Relaxed structures from a DFT study of these cases:
- MoCl5 adsorbed on amorphous WO3 with 4.1 OH per nm² (a model of tungsten's native oxide)
- the reaction MoCl5 → MoCl4* + Cl* on amorphous WO3 with 4.1 OH per nm² (a model of tungsten's native oxide)
- the reaction O-H* + MoCl5 → O-MoCl4* + HCl on amorphous WO3 with 4.1 OH per nm² (a model of tungsten's native oxide)

They can include metastable forms and reference structures, such as a clean host or a free molecule. Learned potentials proposed many of the starting structures, and made any amorphous part.

A slab (Cl5H6MoO75W24, net moment 1 μB), relaxed in r2SCAN+rVV10 with the first 41 atoms held:
111
Lattice="13 0 0 -6.5 11.2583 0 0 0 30" pbc="T T F"
O 9.265 6.312 6
O 4.03 7.802 6.834
O 5.082 1.396 6.901
O 6.802 7.093 6.996
W 8.525 6.497 7.505
O 9.619 2.319 7.848
W 5.19 7.299 7.954
O -4.59 11.031 8.09
O 8.461 4.839 8.161
O -3.351 7.589 8.39
W 5.209 1.922 8.495
O -0.436 8.037 8.542
O 4.078 3.421 8.591
O 6.772 2.964 8.651
O 0 2.267 8.779
O 4.562 5.848 8.786
O 1.914 5.646 9.039
W 8.707 3.062 9.056
O 5.324 8.605 9.173
O 6.236 0.538 9.312
O -2.498 9.728 9.434
O 3.776 1.086 9.534
O 7.17 6.813 9.628
W -1.751 8.041 9.59
W 3.144 4.679 9.686
W -3.952 10.958 9.659
O -5.116 9.355 10.006
O -2.032 6.262 10.066
O 8.383 1.628 10.191
O 9.856 3.882 10.182
O 2.038 3.284 10.321
W 0.402 2.379 10.408
O 1.269 0.734 10.642
W 6.707 8.163 10.662
O -0.513 4.042 10.75
W 7.045 0.512 11.014
O 11.819 1.503 11.228
O 2.555 7.682 11.188
O 1.342 10.29 11.179
O 3.686 5.254 11.292
O -0.996 8.367 11.286
O 5.696 9.81 11.358
W -1.933 4.926 11.456
O 5.265 7.282 11.628
O 5.354 0.197 11.725
O -3.513 10.386 11.799
O 9.21 5.713 11.967
O 7.723 7.865 12.206
W 5.084 11.24 12.199
O -1.017 6.11 12.439
W 3.579 7.042 12.368
O 7.25 1.628 12.528
O 3.227 1.665 12.675
O 3.432 10.998 12.708
O 10.612 3.753 12.792
W 3.906 0.129 12.942
O 0.645 2.828 12.859
W -0.715 8.165 13.175
W 8.766 6.752 13.331
O -2.749 7.723 13.365
O 0.996 8.673 13.381
O 2.38 6 13.474
O 3.581 8.457 13.569
O 12.536 0.117 13.656
O -1.377 9.706 13.655
O 4.659 5.851 14.116
O 7.254 5.883 14.065
O 5.308 0.919 14.242
W 6.804 1.889 14.356
O 8.639 2.866 14.391
O 6.103 3.482 14.363
O 7.948 -0.001 14.472
W 0.737 3.239 14.543
O 9.714 5.476 14.547
W 2.428 9.781 14.475
O -3.702 10.858 14.572
O 2.611 3.5 14.717
W 10.168 3.69 14.761
O -0.899 4.042 14.785
O -0.633 7.154 14.803
O 8.209 8.212 14.894
H -1.443 6.648 14.986
O 10.883 1.835 15.053
W 3.094 5.311 15.114
O 4.014 10.45 15.325
O 0.449 1.767 15.508
W 6.099 5.484 15.485
H 0.474 5.766 15.469
O 1.113 5.026 15.555
W 11.845 0.442 15.73
W -4.458 9.714 15.71
O 6.87 10.398 15.833
O 1.836 8.998 15.881
O 7.049 1.793 16.245
O 4.45 4.67 16.192
O 2.879 6.744 16.215
H 2.295 7.552 16.246
O 6.094 6.969 16.3
O -2.694 9.019 16.305
O 10.037 3.887 16.591
O 7.161 4.509 16.644
H 7.127 0.963 16.735
H 7.232 3.532 16.701
H 9.95 4.721 17.102
O 11.66 0.64 17.4
Cl -3.507 6.669 17.869
Cl -0.275 7.319 17.917
Mo -2.112 8.617 17.983
Cl -0.834 10.569 18.022
Cl -4.445 10.062 18.07
Cl -2.452 8.706 20.217

A slab (Cl5H6MoO75W24, net moment 1 μB), relaxed in r2SCAN+rVV10 with the first 41 atoms held:
111
Lattice="13 0 0 -6.5 11.2583 0 0 0 30" pbc="T T F"
O 9.265 6.312 6
O 4.03 7.802 6.834
O 5.082 1.396 6.901
O 6.802 7.093 6.996
W 8.525 6.497 7.505
O 9.619 2.319 7.848
W 5.19 7.299 7.954
O -4.59 11.031 8.09
O 8.461 4.839 8.161
O -3.351 7.589 8.39
W 5.209 1.922 8.495
O -0.436 8.037 8.542
O 4.078 3.421 8.591
O 6.772 2.964 8.651
O 0 2.267 8.779
O 4.562 5.848 8.786
O 1.914 5.646 9.039
W 8.707 3.062 9.056
O 5.324 8.605 9.173
O 6.236 0.538 9.312
O -2.498 9.728 9.434
O 3.776 1.086 9.534
O 7.17 6.813 9.628
W -1.751 8.041 9.59
W 3.144 4.679 9.686
W -3.952 10.958 9.659
O -5.116 9.355 10.006
O -2.032 6.262 10.066
O 8.383 1.628 10.191
O 9.856 3.882 10.182
O 2.038 3.284 10.321
W 0.402 2.379 10.408
O 1.269 0.734 10.642
W 6.707 8.163 10.662
O -0.513 4.042 10.75
W 7.045 0.512 11.014
O 11.819 1.503 11.228
O 2.555 7.682 11.188
O 1.342 10.29 11.179
O 3.686 5.254 11.292
O -0.996 8.367 11.286
O 5.689 9.83 11.317
W -1.932 4.93 11.451
O 5.279 7.292 11.638
O 5.364 0.182 11.728
O -3.508 10.397 11.77
O 9.223 5.734 12.022
O 7.744 7.9 12.212
W 5.128 11.234 12.223
O -1.019 6.108 12.445
W 3.578 7.041 12.369
O 7.242 1.649 12.509
O 3.242 1.695 12.61
O 3.477 10.967 12.717
O 0.637 2.83 12.847
O 10.603 3.742 12.774
W 3.889 0.155 12.922
W -0.722 8.165 13.184
W 8.735 6.798 13.354
O -2.731 7.69 13.442
O 0.991 8.669 13.365
O 2.375 6.003 13.465
O 3.582 8.45 13.569
O -1.395 9.701 13.65
O 6.124 11.215 13.674
O 4.654 5.852 14.113
O 7.251 5.89 14.065
O 5.295 0.934 14.224
W 6.783 1.914 14.335
O 6.07 3.504 14.317
O 8.607 2.889 14.371
O 1.424 11.243 14.421
W 0.716 3.258 14.528
W 2.406 9.778 14.454
O -3.77 10.904 14.476
O 9.679 5.458 14.645
O 10.933 1.774 14.666
O 2.594 3.505 14.704
W 10.146 3.711 14.712
O -0.913 4.077 14.763
O -0.586 7.175 14.838
O 8.191 8.24 14.881
W 3.088 5.309 15.108
H -1.404 6.71 15.068
O 3.977 10.468 15.339
H 0.48 5.799 15.421
O 0.425 1.783 15.481
O 1.105 5.047 15.537
W 6.088 5.463 15.484
W -4.65 9.835 15.617
W 11.757 0.517 15.659
O 1.827 8.991 15.864
O 6.737 10.489 16.114
O 7.051 1.791 16.212
O 4.44 4.658 16.188
O 2.882 6.746 16.205
H 2.303 7.559 16.229
O 6.095 6.942 16.31
O 10.169 3.518 16.553
O 7.158 4.477 16.622
H 6.79 0.979 16.698
H 7.214 3.496 16.676
O -3.664 9.659 17.042
Cl 3.496 1.303 17.143
H 10.522 2.788 17.096
O 11.354 1.064 17.226
Cl -0.672 10.38 17.224
Mo -2.583 10.777 18.575
Cl -2.353 8.696 19.441
Cl -4.64 11.154 19.516
Cl 5.059 0.601 20.161

A slab (Cl5H6MoO75W24, net moment 1 μB), relaxed in r2SCAN+rVV10 with the first 41 atoms held:
111
Lattice="13 0 0 -6.5 11.2583 0 0 0 30" pbc="T T F"
O 9.265 6.312 6
O 4.03 7.802 6.834
O 5.082 1.396 6.901
O 6.802 7.093 6.996
W 8.525 6.497 7.505
O 9.619 2.319 7.848
W 5.19 7.299 7.954
O -4.59 11.031 8.09
O 8.461 4.839 8.161
O -3.351 7.589 8.39
W 5.209 1.922 8.495
O -0.436 8.037 8.542
O 4.078 3.421 8.591
O 6.772 2.964 8.651
O 0 2.267 8.779
O 4.562 5.848 8.786
O 1.914 5.646 9.039
W 8.707 3.062 9.056
O 5.324 8.605 9.173
O 6.236 0.538 9.312
O -2.498 9.728 9.434
O 3.776 1.086 9.534
O 7.17 6.813 9.628
W -1.751 8.041 9.59
W 3.144 4.679 9.686
W -3.952 10.958 9.659
O -5.116 9.355 10.006
O -2.032 6.262 10.066
O 8.383 1.628 10.191
O 9.856 3.882 10.182
O 2.038 3.284 10.321
W 0.402 2.379 10.408
O 1.269 0.734 10.642
W 6.707 8.163 10.662
O -0.513 4.042 10.75
W 7.045 0.512 11.014
O 11.819 1.503 11.228
O 2.555 7.682 11.188
O 1.342 10.29 11.179
O 3.686 5.254 11.292
O -0.996 8.367 11.286
O 5.677 9.815 11.301
W -1.929 4.927 11.451
O 5.284 7.28 11.633
O 5.361 0.186 11.736
O -3.512 10.395 11.79
O 9.215 5.723 12.004
O 7.747 7.896 12.216
W 5.112 11.229 12.192
W 3.582 7.04 12.364
O 7.237 1.647 12.514
O -1.021 6.107 12.451
O 3.245 1.685 12.639
O 3.463 10.972 12.714
O 0.654 2.846 12.813
O 10.605 3.73 12.763
W 3.892 0.144 12.942
W -0.71 8.16 13.19
W 8.741 6.776 13.341
O 0.998 8.674 13.354
O 2.381 6.016 13.47
O -2.74 7.681 13.468
O 12.631 0.001 13.611
O 3.6 8.457 13.552
O -1.396 9.695 13.645
O 4.663 5.86 14.123
O 7.247 5.915 14.081
O 5.305 0.924 14.246
W 6.8 1.902 14.346
O 6.098 3.498 14.329
O 8.631 2.837 14.393
W 2.448 9.8 14.434
O 1.443 11.253 14.425
W 0.736 3.274 14.496
O -3.762 10.903 14.531
O 9.659 5.414 14.611
O 10.975 1.771 14.687
O 2.613 3.523 14.682
W 10.166 3.684 14.714
O -0.899 4.077 14.742
O -0.571 7.207 14.857
O 8.184 8.268 14.915
W 3.098 5.321 15.113
H -1.402 6.858 15.219
O 4.028 10.462 15.311
O 0.476 1.798 15.45
O 1.115 5.045 15.538
W 6.095 5.466 15.502
H 0.479 5.791 15.452
W 11.84 0.491 15.625
W -4.475 9.766 15.724
O 1.878 9.001 15.842
O 6.858 10.494 15.921
O 7.044 1.783 16.236
O 4.445 4.659 16.194
O 2.885 6.75 16.218
H 2.331 7.585 16.217
O 6.095 6.938 16.338
O -2.693 9.298 16.326
O 10.195 3.516 16.557
O 7.17 4.476 16.629
H 7.23 3.495 16.68
H 6.75 1.031 16.778
H 10.583 2.822 17.117
O 11.491 0.989 17.22
Cl -2.851 6.709 17.619
Cl 0.032 8.142 18.038
Mo -2.083 8.881 18.03
Cl -4.636 9.716 18.122
Cl -1.337 11.126 18.166
Cl -2.472 8.758 20.248

A slab (H6O75W24), relaxed in r2SCAN+rVV10 with the first 41 atoms held:
105
Lattice="13 0 0 -6.5 11.2583 0 0 0 30" pbc="T T F"
O 9.265 6.312 6
O 4.03 7.802 6.834
O 5.082 1.396 6.901
O 6.802 7.093 6.996
W 8.525 6.497 7.505
O 9.619 2.319 7.848
W 5.19 7.299 7.954
O -4.59 11.031 8.09
O 8.461 4.839 8.161
O -3.351 7.589 8.39
W 5.209 1.922 8.495
O -0.436 8.037 8.542
O 4.078 3.421 8.591
O 6.772 2.964 8.651
O 0 2.267 8.779
O 4.562 5.848 8.786
O 1.914 5.646 9.039
W 8.707 3.062 9.056
O 5.324 8.605 9.173
O 6.236 0.538 9.312
O -2.498 9.728 9.434
O 3.776 1.086 9.534
O 7.17 6.813 9.628
W -1.751 8.041 9.59
W 3.144 4.679 9.686
W -3.952 10.958 9.659
O -5.116 9.355 10.006
O -2.032 6.262 10.066
O 8.383 1.628 10.191
O 9.856 3.882 10.182
O 2.038 3.284 10.321
W 0.402 2.379 10.408
O 1.269 0.734 10.642
W 6.707 8.163 10.662
O -0.513 4.042 10.75
W 7.045 0.512 11.014
O 11.819 1.503 11.228
O 2.555 7.682 11.188
O 1.342 10.29 11.179
O 3.686 5.254 11.292
O -0.996 8.367 11.286
O 5.702 9.83 11.32
W -1.933 4.934 11.451
O 5.273 7.296 11.643
O 5.375 0.178 11.741
O -3.504 10.404 11.774
O 9.237 5.728 12.038
O 7.747 7.874 12.199
W 5.141 11.234 12.228
O -1.01 6.111 12.439
W 3.577 7.041 12.369
O 7.239 1.669 12.511
O 3.257 1.701 12.62
O 3.492 10.955 12.707
O 10.639 3.738 12.778
W 3.88 0.153 12.943
O 0.636 2.831 12.874
W -0.723 8.157 13.182
O 2.393 5.957 13.448
W 8.74 6.802 13.373
O -2.719 7.686 13.426
O 0.996 8.669 13.386
O 3.57 8.41 13.611
O -1.389 9.694 13.651
O 6.141 11.215 13.679
O 4.669 5.811 14.107
O 7.25 5.87 14.072
O 5.307 0.919 14.237
W 6.813 1.868 14.334
O 8.629 2.889 14.325
O 7.947 0.023 14.426
O 6.106 3.465 14.406
W 2.378 9.757 14.473
O -3.728 10.928 14.506
W 0.71 3.258 14.552
O 9.688 5.45 14.647
O 10.953 1.767 14.655
O 2.613 3.452 14.744
W 10.155 3.699 14.7
O -0.902 4.088 14.795
O -0.588 7.16 14.827
O 8.185 8.21 14.84
H -1.386 6.649 15.033
W 3.123 5.238 15.068
O 3.985 10.451 15.331
H 0.546 5.832 15.414
O 0.426 1.788 15.509
O 1.143 5.056 15.524
W 6.117 5.427 15.493
W -4.664 9.818 15.604
W 11.756 0.491 15.659
O 1.811 9.077 15.911
O 6.713 10.49 16.131
O 7.138 1.793 16.231
O 4.483 4.607 16.172
O 2.854 6.664 16.243
O 6.002 6.914 16.319
O 10.15 3.481 16.545
H 7.577 1.032 16.625
O 7.228 4.503 16.639
H 3.646 7.115 16.58
H 7.362 3.528 16.664
O -3.739 9.605 17.007
H 10.546 2.752 17.062
O 11.321 1.057 17.218

A slab (Cl4H5MoO75W24, net moment 1 μB), relaxed in r2SCAN+rVV10 with the first 41 atoms held:
109
Lattice="13 0 0 -6.5 11.2583 0 0 0 30" pbc="T T F"
O 9.265 6.312 6
O 4.03 7.802 6.834
O 5.082 1.396 6.901
O 6.802 7.093 6.996
W 8.525 6.497 7.505
O 9.619 2.319 7.848
W 5.19 7.299 7.954
O -4.59 11.031 8.09
O 8.461 4.839 8.161
O -3.351 7.589 8.39
W 5.209 1.922 8.495
O -0.436 8.037 8.542
O 4.078 3.421 8.591
O 6.772 2.964 8.651
O 0 2.267 8.779
O 4.562 5.848 8.786
O 1.914 5.646 9.039
W 8.707 3.062 9.056
O 5.324 8.605 9.173
O 6.236 0.538 9.312
O -2.498 9.728 9.434
O 3.776 1.086 9.534
O 7.17 6.813 9.628
W -1.751 8.041 9.59
W 3.144 4.679 9.686
W -3.952 10.958 9.659
O -5.116 9.355 10.006
O -2.032 6.262 10.066
O 8.383 1.628 10.191
O 9.856 3.882 10.182
O 2.038 3.284 10.321
W 0.402 2.379 10.408
O 1.269 0.734 10.642
W 6.707 8.163 10.662
O -0.513 4.042 10.75
W 7.045 0.512 11.014
O 11.819 1.503 11.228
O 2.555 7.682 11.188
O 1.342 10.29 11.179
O 3.686 5.254 11.292
O -0.996 8.367 11.286
O 5.69 9.858 11.313
W -1.928 4.938 11.459
O 5.28 7.318 11.646
O 5.378 0.204 11.747
O -3.496 10.433 11.787
O 9.246 5.721 12.036
O 7.77 7.895 12.183
W 5.116 11.237 12.236
O -0.999 6.114 12.447
W 3.565 7.017 12.368
O 7.255 1.691 12.495
O 3.253 1.721 12.654
O 10.663 3.746 12.793
O 3.47 10.909 12.768
O 0.654 2.862 12.892
W 3.886 0.174 12.963
W -0.733 8.161 13.181
O 2.353 5.99 13.39
W 8.728 6.801 13.36
O -2.714 7.684 13.431
O 0.984 8.661 13.436
O 3.543 8.443 13.601
O -1.391 9.71 13.626
O 6.127 11.201 13.67
O 7.241 5.899 14.027
O 4.654 5.911 14.077
O 5.334 0.946 14.233
W 6.814 1.956 14.296
O 8.637 2.904 14.29
O 6.065 3.517 14.323
O 1.472 11.246 14.382
W 2.449 9.783 14.456
O -3.707 10.929 14.542
W 0.748 3.247 14.58
O 10.925 1.735 14.67
W 10.163 3.722 14.714
O 9.685 5.461 14.66
O 8.196 8.22 14.82
O 2.56 3.464 14.879
O -0.931 4.021 14.872
O -0.623 7.189 14.865
W 3.077 5.403 15.108
H -1.447 6.715 15.062
H 0.446 5.862 15.262
O 1.073 5.114 15.418
O 3.961 10.447 15.368
O 0.413 1.744 15.524
W 6.059 5.522 15.48
W -4.674 9.809 15.608
W 11.785 0.524 15.685
O 1.72 9.136 15.979
O 2.866 6.783 16.087
O 6.689 10.456 16.12
O 7.179 1.848 16.183
O 4.478 4.703 16.177
O 6.084 7.018 16.276
H 7.889 1.297 16.531
O 10.065 3.459 16.559
H 7.333 3.605 16.59
O 7.214 4.578 16.58
Cl -0.838 10.298 16.605
O -3.779 9.57 17.03
H 10.524 2.779 17.085
O 11.34 1.066 17.247
Mo 0.777 9.291 17.714
Cl 0.753 7.125 18.07
Cl 2.519 10.586 18.302
Cl -0.241 9.793 19.689

A slab (Cl4H5MoO75W24, net moment 1 μB), relaxed in r2SCAN+rVV10 with the first 41 atoms held:
109
Lattice="13 0 0 -6.5 11.2583 0 0 0 30" pbc="T T F"
O 9.265 6.312 6
O 4.03 7.802 6.834
O 5.082 1.396 6.901
O 6.802 7.093 6.996
W 8.525 6.497 7.505
O 9.619 2.319 7.848
W 5.19 7.299 7.954
O -4.59 11.031 8.09
O 8.461 4.839 8.161
O -3.351 7.589 8.39
W 5.209 1.922 8.495
O -0.436 8.037 8.542
O 4.078 3.421 8.591
O 6.772 2.964 8.651
O 0 2.267 8.779
O 4.562 5.848 8.786
O 1.914 5.646 9.039
W 8.707 3.062 9.056
O 5.324 8.605 9.173
O 6.236 0.538 9.312
O -2.498 9.728 9.434
O 3.776 1.086 9.534
O 7.17 6.813 9.628
W -1.751 8.041 9.59
W 3.144 4.679 9.686
W -3.952 10.958 9.659
O -5.116 9.355 10.006
O -2.032 6.262 10.066
O 8.383 1.628 10.191
O 9.856 3.882 10.182
O 2.038 3.284 10.321
W 0.402 2.379 10.408
O 1.269 0.734 10.642
W 6.707 8.163 10.662
O -0.513 4.042 10.75
W 7.045 0.512 11.014
O 11.819 1.503 11.228
O 2.555 7.682 11.188
O 1.342 10.29 11.179
O 3.686 5.254 11.292
O -0.996 8.367 11.286
O 5.671 9.866 11.306
W -1.933 4.939 11.466
O 5.288 7.31 11.634
O 5.376 0.198 11.745
O -3.496 10.428 11.783
O 9.244 5.745 12.04
O 7.767 7.915 12.19
W 5.112 11.246 12.224
O -0.999 6.107 12.449
W 3.568 7.007 12.359
O 7.239 1.712 12.467
O 3.235 1.726 12.613
O 10.619 3.749 12.791
O 3.44 10.938 12.768
O 0.641 2.848 12.882
W 3.876 0.19 12.953
W -0.725 8.183 13.191
O 2.341 6.023 13.397
W 8.735 6.825 13.368
O -2.697 7.7 13.42
O 3.584 8.484 13.53
O 1.014 8.685 13.454
O -1.371 9.729 13.64
O 6.123 11.222 13.643
O 7.235 5.942 14.037
O 4.627 5.977 14.108
O 5.309 0.992 14.201
O 6.031 3.592 14.231
W 6.77 2.026 14.273
O 8.599 2.915 14.336
W 2.495 9.869 14.3
O 1.426 11.253 14.306
O -3.72 10.958 14.526
W 0.729 3.252 14.567
O 10.912 1.755 14.684
W 10.143 3.734 14.732
O 9.675 5.475 14.659
O -0.951 4.028 14.838
O 8.235 8.238 14.839
O 2.542 3.479 14.854
O -0.612 7.208 14.858
W 3.045 5.418 15.126
H -1.448 6.787 15.11
H 0.415 5.856 15.267
O 3.955 10.477 15.308
O 1.042 5.103 15.396
O 0.39 1.76 15.538
W 6.043 5.549 15.478
W -4.67 9.839 15.611
W 11.776 0.551 15.71
O 1.859 9.174 15.947
O 7.051 1.837 16.145
O 2.758 6.755 16.139
O 6.672 10.471 16.098
O 4.456 4.724 16.174
O 6.093 7.033 16.293
H 6.726 1.047 16.62
O 10.072 3.504 16.57
H 7.238 3.584 16.63
O 7.168 4.56 16.568
O -3.787 9.64 17.041
H 10.405 2.77 17.118
Cl -0.596 10.266 17.079
O 11.296 1.053 17.266
Mo 1.537 9.445 17.708
Cl 3.664 8.84 18.29
Cl 8.347 0.151 18.763
Cl 0.588 7.84 18.93

A slab (Cl5H6MoO75W24, net moment 1 μB), relaxed in r2SCAN+rVV10 with the first 41 atoms held:
111
Lattice="13 0 0 -6.5 11.2583 0 0 0 30" pbc="T T F"
O 9.265 6.312 6
O 4.03 7.802 6.834
O 5.083 1.396 6.901
O 6.802 7.093 6.995
W 8.525 6.497 7.505
O 9.619 2.319 7.848
W 5.19 7.299 7.954
O -4.59 11.031 8.09
O 8.461 4.839 8.161
O -3.351 7.589 8.39
W 5.209 1.922 8.495
O -0.436 8.037 8.541
O 4.078 3.421 8.591
O 6.772 2.964 8.651
O 0 2.267 8.779
O 4.562 5.848 8.786
O 1.914 5.646 9.039
W 8.707 3.062 9.056
O 5.324 8.605 9.173
O 6.236 0.538 9.312
O -2.498 9.727 9.434
O 3.776 1.086 9.534
O 7.17 6.813 9.628
W -1.751 8.041 9.59
W 3.143 4.679 9.686
W -3.952 10.958 9.659
O -5.116 9.355 10.006
O -2.032 6.262 10.066
O 8.383 1.628 10.191
O 9.856 3.882 10.182
O 2.038 3.284 10.321
W 0.402 2.379 10.408
O 1.269 0.734 10.642
W 6.707 8.163 10.662
O -0.513 4.042 10.75
W 7.045 0.512 11.014
O 11.819 1.503 11.228
O 2.555 7.682 11.188
O 1.342 10.29 11.179
O 3.686 5.254 11.291
O -0.996 8.367 11.286
O 5.745 9.837 11.42
W -1.943 4.917 11.47
O 5.27 7.294 11.626
O 5.376 0.199 11.74
O -3.496 10.411 11.781
O 9.224 5.728 12.011
W 11.606 0.003 12.243
O 7.732 7.889 12.204
O -1.016 6.106 12.449
W 3.577 7.031 12.362
O 7.269 1.661 12.523
O 3.248 1.699 12.646
O 3.436 11.016 12.604
O 0.641 2.808 12.83
O 10.63 3.742 12.798
W 3.894 0.156 12.949
W -0.742 8.148 13.172
W 8.742 6.803 13.348
O -2.725 7.72 13.354
O 0.996 8.644 13.379
O 2.364 5.988 13.456
O 3.568 8.438 13.56
O -1.365 9.705 13.643
O 12.444 0.099 13.813
O 7.257 5.875 14.047
O 4.644 5.832 14.089
O 5.324 0.93 14.236
W 6.819 1.896 14.338
O 7.949 0.004 14.429
O 8.666 2.913 14.379
O 6.1 3.482 14.366
W 2.35 9.736 14.431
W 0.735 3.196 14.521
O -3.677 10.901 14.527
O 9.727 5.522 14.603
O 2.606 3.48 14.705
W 10.153 3.772 14.802
O -0.923 3.968 14.8
O -0.63 7.173 14.836
O 8.267 8.18 14.869
O 10.81 1.728 15.126
W 3.072 5.294 15.092
H -1.449 6.703 15.06
O 3.991 10.428 15.136
O 0.46 1.701 15.413
H 0.456 5.742 15.43
O 1.092 5 15.53
W 6.082 5.488 15.464
W -4.574 9.779 15.638
W 11.744 0.373 15.788
O 1.812 9.034 15.899
O 6.784 10.462 16.091
O 7.116 1.829 16.228
O 4.434 4.682 16.178
O 2.85 6.743 16.174
H 2.26 7.538 16.233
O 6.076 6.985 16.257
O 10.07 3.821 16.612
O 7.143 4.525 16.631
H 7.675 1.209 16.712
H 7.207 3.542 16.66
O -3.655 9.584 17.047
O 11.993 1.455 17.389
H 9.844 3.249 17.411
Cl 4.349 10.384 17.757
Cl 9.393 2.027 18.776
Mo 11.67 1.141 19.169
Cl 0.75 0.221 19.446
Cl -0.76 3.06 20.198
Cl 4.259 11.196 20.847

A slab (Cl5H6MoO75W24, net moment 1 μB), relaxed in r2SCAN+rVV10 with the first 41 atoms held:
111
Lattice="13 0 0 -6.5 11.2583 0 0 0 30" pbc="T T F"
O 9.265 6.312 6
O 4.03 7.802 6.834
O 5.082 1.396 6.901
O 6.802 7.093 6.996
W 8.525 6.497 7.505
O 9.619 2.319 7.848
W 5.19 7.299 7.954
O -4.59 11.031 8.09
O 8.461 4.839 8.161
O -3.351 7.589 8.39
W 5.209 1.922 8.495
O -0.436 8.037 8.541
O 4.078 3.421 8.591
O 6.772 2.964 8.651
O 0 2.267 8.779
O 4.562 5.848 8.786
O 1.914 5.646 9.039
W 8.707 3.062 9.056
O 5.324 8.605 9.173
O 6.236 0.538 9.312
O -2.498 9.728 9.434
O 3.776 1.086 9.534
O 7.17 6.813 9.628
W -1.751 8.041 9.59
W 3.144 4.679 9.686
W -3.952 10.958 9.659
O -5.116 9.355 10.006
O -2.032 6.262 10.066
O 8.383 1.628 10.191
O 9.856 3.882 10.182
O 2.038 3.284 10.321
W 0.402 2.379 10.408
O 1.269 0.734 10.642
W 6.707 8.163 10.662
O -0.513 4.042 10.75
W 7.045 0.512 11.014
O 11.819 1.503 11.228
O 2.555 7.682 11.188
O 1.342 10.29 11.179
O 3.686 5.254 11.291
O -0.996 8.367 11.286
O 5.737 9.83 11.395
W -1.935 4.926 11.462
O 5.281 7.287 11.628
O 5.377 0.204 11.745
O -3.493 10.411 11.784
O 9.236 5.735 12.018
O 7.747 7.888 12.194
W 5.112 11.25 12.236
O -1.011 6.112 12.445
W 3.581 7.026 12.357
O 7.281 1.652 12.53
O 3.249 1.699 12.642
O 3.444 11 12.625
O 0.647 2.858 12.779
O 10.643 3.756 12.814
W 3.889 0.157 12.956
W -0.739 8.152 13.177
W 8.741 6.808 13.353
O -2.721 7.719 13.392
O 0.998 8.65 13.383
O 2.384 5.99 13.45
O 3.578 8.43 13.558
O -1.367 9.707 13.643
O 12.454 0.047 13.796
O 7.263 5.877 14.047
O 4.661 5.823 14.093
O 5.328 0.923 14.24
W 6.828 1.88 14.345
O 7.98 0.002 14.435
O 8.675 2.908 14.406
O 6.119 3.47 14.385
W 2.371 9.726 14.427
W 0.76 3.201 14.479
O -3.708 10.914 14.526
O 9.724 5.522 14.614
O 2.633 3.479 14.665
W 10.168 3.775 14.78
O -0.907 3.949 14.827
O -0.609 7.179 14.841
O 8.203 8.23 14.831
O 10.855 1.737 15.107
W 3.093 5.281 15.093
H -1.433 6.736 15.094
O 4.05 10.38 15.129
O 0.512 1.666 15.293
H 0.474 5.752 15.393
O 1.113 5.011 15.467
W 6.095 5.477 15.475
W -4.632 9.808 15.633
W 11.707 0.375 15.813
O 1.84 9.037 15.901
O 7.144 1.786 16.232
O 4.458 4.668 16.182
O 2.87 6.732 16.174
O 6.721 10.468 16.178
O 6.085 6.974 16.267
H 2.263 7.503 16.27
H 7.678 1.095 16.64
O 10.089 3.756 16.619
O 7.187 4.533 16.629
H 7.298 3.559 16.672
O -3.681 9.55 17.007
H -2.228 4.021 17.287
O -0.677 1.619 17.381
Cl 3.914 11.108 17.688
Cl 2.277 3.137 18.07
Cl -0.581 4.55 18.357
Mo 0.232 2.309 18.685
Cl 1.299 0.385 19.338
Cl -0.825 2.364 20.686
